Relaxed crystal structures

Li2ZnSnS4 (C2/m), relaxed in r2SCAN+rVV10:
{"group": "C2/m", "cell": {"a": 13.089, "b": 7.69, "c": 6.905, "beta": 89.73}, "sites": [["Sn", "4i", 0.3237, 0, 0.1871], ["Zn", "4i", 0.8231, 0, 0.1857], ["Li", "8j", 0.0742, 0.2505, 0.3056], ["S", "4i", 0.6434, 0, 0.1565], ["S", "4i", 0.1407, 0, 0.1508], ["S", "8j", 0.3878, 0.2562, 0.344]]}

Li2ZnSnS4 (C2/m), relaxed in r2SCAN+rVV10:
{"group": "C2/m", "cell": {"a": 14.29, "b": 7.751, "c": 6.724, "beta": 110.7}, "sites": [["Sn", "4i", 0.6966, 0, 0.17], ["Zn", "4i", 0.1869, 0, 0.1482], ["Li", "8j", 0.9481, 0.2543, 0.1792], ["S", "4i", 0.3588, 0, 0.2169], ["S", "4i", 0.8729, 0, 0.2421], ["S", "8j", 0.626, 0.2553, 0.2642]]}

Li2CdSnS4 (C2/m), relaxed in r2SCAN+rVV10:
{"group": "C2/m", "cell": {"a": 13.128, "b": 8.004, "c": 7.021, "beta": 87.71}, "sites": [["Sn", "4i", 0.3257, 0, 0.196], ["Cd", "4i", 0.8251, 0, 0.1887], ["Li", "8j", 0.0746, 0.2561, 0.303], ["S", "4i", 0.6319, 0, 0.1405], ["S", "4i", 0.1421, 0, 0.1775], ["S", "8j", 0.3885, 0.2425, 0.3535]]}

Li2ZnSnS4 (Pmn21), relaxed in r2SCAN+rVV10:
{"group": "Pmn2_1", "cell": {"a": 7.647, "b": 6.902, "c": 6.364}, "sites": [["Li", "4b", 0.2494, 0.1651, 0], ["Zn", "2a", 0, 0.3427, 0.5002], ["Sn", "2a", 0, 0.6584, -0.002], ["S", "2a", 0, 0.3349, 0.1332], ["S", "2a", 0, 0.66, 0.62], ["S", "4b", 0.2549, 0.8305, 0.1197]]}

Li2CdSnS4 (C2221), relaxed in r2SCAN+rVV10:
{"group": "C222_1", "cell": {"a": 9.486, "b": 9.645, "c": 8.228}, "sites": [["Sn", "4a", 0.1698, 0, 0], ["Li", "4a", 0.8275, 0, 0], ["Cd", "4b", 0, 0.3224, 0.25], ["Li", "4b", 0, 0.6764, 0.25], ["S", "8c", 0.0028, 0.1884, 0.9909], ["S", "8c", 0.3055, 0.0093, 0.2441]]}

Li2CdSnS4 (P21), relaxed in r2SCAN+rVV10:
{"group": "P2_1", "cell": {"a": 6.906, "b": 8.198, "c": 6.568, "beta": 89.02}, "sites": [["Sn", "2a", 0.1876, 0, 0.847], ["Li", "2a", 0.8132, 0.0019, 0.1532], ["Cd", "2a", 0.3019, 0.2542, 0.3437], ["Li", "2a", 0.6913, 0.2516, 0.6579], ["S", "2a", 0.1643, 0.993, 0.214], ["S", "2a", 0.846, 0.0125, 0.7787], ["S", "2a", 0.3411, 0.2458, 0.7333], ["S", "2a", 0.327, 0.7554, 0.7136]]}

Li4HgCdSn2S8 (P1), relaxed in r2SCAN+rVV10:
{"group": "P1", "cell": {"a": 6.914, "b": 8.175, "c": 6.548, "alpha": 89.93, "beta": 88.88, "gamma": 89.86}, "sites": [["Sn", "1a", 0.1876, 0, 0.847], ["Sn", "1a", 0.8008, 0.501, 0.1446], ["Li", "1a", 0.8037, 0.0034, 0.1444], ["Li", "1a", 0.1855, 0.5058, 0.8497], ["Cd", "1a", 0.2879, 0.2568, 0.3459], ["Hg", "1a", 0.7172, 0.7556, 0.6389], ["Li", "1a", 0.6831, 0.2523, 0.6454], ["Li", "1a", 0.2973, 0.7541, 0.3481], ["S", "1a", 0.152, 0.9951, 0.2149], ["S", "1a", 0.8362, 0.4894, 0.7767], ["S", "1a", 0.8465, 0.0172, 0.77], ["S", "1a", 0.1392, 0.5162, 0.2245], ["S", "1a", 0.3379, 0.2486, 0.7345], ["S", "1a", 0.6445, 0.7482, 0.2539], ["S", "1a", 0.3307, 0.7564, 0.7168], ["S", "1a", 0.6583, 0.2562, 0.2752]]}

Li4HgCdSn2S8 (P1), relaxed in r2SCAN+rVV10:
{"group": "P1", "cell": {"a": 8.011, "b": 6.923, "c": 6.516, "alpha": 90.11, "beta": 89.65, "gamma": 89.87}, "sites": [["Cd", "1a", 0.25, 0.168, 0], ["Hg", "1a", 0.749, 0.8272, 0.4974], ["Li", "1a", 0.7556, 0.1716, 0.0003], ["Li", "1a", 0.2549, 0.8282, 0.499], ["Sn", "1a", 0.0018, 0.6675, -0.0011], ["Sn", "1a", 0.502, 0.329, 0.4993], ["Li", "1a", 0.5021, 0.6573, 0.0057], ["Li", "1a", 0.0029, 0.3382, 0.5033], ["S", "1a", 0.2545, 0.1622, 0.6092], ["S", "1a", 0.7531, 0.836, 0.1045], ["S", "1a", 0.7499, 0.1769, 0.6281], ["S", "1a", 0.2484, 0.8219, 0.1279], ["S", "1a", 0.5112, 0.3295, 0.1309], ["S", "1a", 0.0134, 0.6658, 0.6302], ["S", "1a", 0.9931, 0.3445, 0.1307], ["S", "1a", 0.4907, 0.6524, 0.6323]]}

Li4HgCdSn2S8 (P1), relaxed in r2SCAN+rVV10:
{"group": "P1", "cell": {"a": 6.934, "b": 8.159, "c": 7.71, "alpha": 57.91, "beta": 89.56, "gamma": 90.37}, "sites": [["Sn", "1a", 0.188, 0.0765, 0.847], ["Sn", "1a", 0.7976, 0.4278, 0.1395], ["Li", "1a", 0.8087, 0.9178, 0.1478], ["Li", "1a", 0.1777, 0.584, 0.8418], ["Cd", "1a", 0.29, 0.0948, 0.334], ["Hg", "1a", 0.7121, 0.4133, 0.6454], ["Li", "1a", 0.6816, 0.9343, 0.6331], ["Li", "1a", 0.2965, 0.57, 0.3559], ["S", "1a", 0.1578, 0.8837, 0.2168], ["S", "1a", 0.1363, 0.411, 0.2143], ["S", "1a", 0.8467, 0.0887, 0.776], ["S", "1a", 0.827, 0.6239, 0.7695], ["S", "1a", 0.3384, 0.8937, 0.7236], ["S", "1a", 0.3276, 0.386, 0.7282], ["S", "1a", 0.6583, 0.1171, 0.2598], ["S", "1a", 0.6414, 0.6117, 0.2587]]}

Li2CdSnS4 (C2), relaxed in r2SCAN+rVV10:
{"group": "C2", "cell": {"a": 13.863, "b": 8.125, "c": 9.457, "beta": 135.9}, "sites": [["Sn", "4c", 0.7598, 0, 0.836], ["Li", "4c", 0.723, 0.006, 0.1372], ["Cd", "4c", 0.0651, 0.2436, 0.3298], ["Li", "4c", 0.4173, 0.2593, 0.6464], ["S", "4c", 0.928, 0.9866, 0.2027], ["S", "4c", 0.5551, 0.0145, 0.7666], ["S", "4c", 0.2777, 0.2523, 0.7192], ["S", "4c", 0.2796, 0.7528, 0.7281]]}

Li4Cd2Sn2SeS7 (P1), relaxed in r2SCAN+rVV10:
{"group": "P1", "cell": {"a": 6.981, "b": 8.206, "c": 7.743, "alpha": 57.85, "beta": 89.98, "gamma": 89.93}, "sites": [["Sn", "1a", 0.186, 0.08, 0.849], ["Sn", "1a", 0.7995, 0.431, 0.1432], ["Li", "1a", 0.8118, 0.9173, 0.1487], ["Li", "1a", 0.1686, 0.5743, 0.848], ["Cd", "1a", 0.2985, 0.0987, 0.3339], ["Cd", "1a", 0.6875, 0.4059, 0.6597], ["Li", "1a", 0.7106, 0.9384, 0.6246], ["Li", "1a", 0.2991, 0.5784, 0.3476], ["S", "1a", 0.1607, 0.8914, 0.2172], ["S", "1a", 0.1373, 0.4112, 0.2178], ["S", "1a", 0.848, 0.0933, 0.7772], ["S", "1a", 0.8247, 0.6156, 0.7747], ["Se", "1a", 0.3542, 0.8828, 0.735], ["S", "1a", 0.3224, 0.3903, 0.725], ["S", "1a", 0.6629, 0.1234, 0.2553], ["S", "1a", 0.6469, 0.6097, 0.2684]]}

Li4HgCdSn2S8 (Pm), relaxed in r2SCAN+rVV10:
{"group": "Pm", "cell": {"a": 6.924, "b": 7.972, "c": 6.518, "beta": 90.11}, "sites": [["Li", "2c", 0.1656, 0.248, 0], ["Li", "2c", 0.8292, 0.2509, 0.5018], ["Cd", "1a", 0.3383, 0, 0.5002], ["Hg", "1b", 0.655, 0.5, 0.9979], ["Sn", "1a", 0.6667, 0, 0.9989], ["Sn", "1b", 0.3268, 0.5, 0.4986], ["S", "1a", 0.3367, 0, 0.1094], ["S", "1b", 0.6585, 0.5, 0.6053], ["S", "1a", 0.6832, 0, 0.6309], ["S", "1b", 0.3078, 0.5, 0.1305], ["S", "2c", 0.8367, 0.2401, 0.1298], ["S", "2c", 0.1592, 0.2587, 0.6287]]}

Li4HgCdSn2S8 (P-4), relaxed in r2SCAN+rVV10:
{"group": "P-4", "cell": {"a": 5.676, "c": 11.193}, "sites": [["Cd", "1a", 0, 0, 0], ["Hg", "1d", 0.5, 0.5, 0.5], ["Li", "1b", 0, 0, 0.5], ["Li", "1c", 0.5, 0.5, 0], ["Sn", "2g", 0, 0.5, 0.2496], ["Li", "2g", 0, 0.5, 0.7506], ["S", "4h", 0.2568, 0.2633, 0.1279], ["S", "4h", 0.759, 0.7646, 0.6293]]}

Li4HgCdSn2S8 (P-42m), relaxed in r2SCAN+rVV10:
{"group": "P-42m", "cell": {"a": 5.647, "c": 11.218}, "sites": [["Cd", "1a", 0, 0, 0], ["Hg", "1b", 0.5, 0.5, 0.5], ["Sn", "1c", 0, 0, 0.5], ["Sn", "1d", 0.5, 0.5, 0], ["Li", "4m", 0, 0.5, 0.2497], ["S", "4n", 0.261, 0.261, 0.1304], ["S", "4n", 0.7625, 0.7625, 0.6316]]}
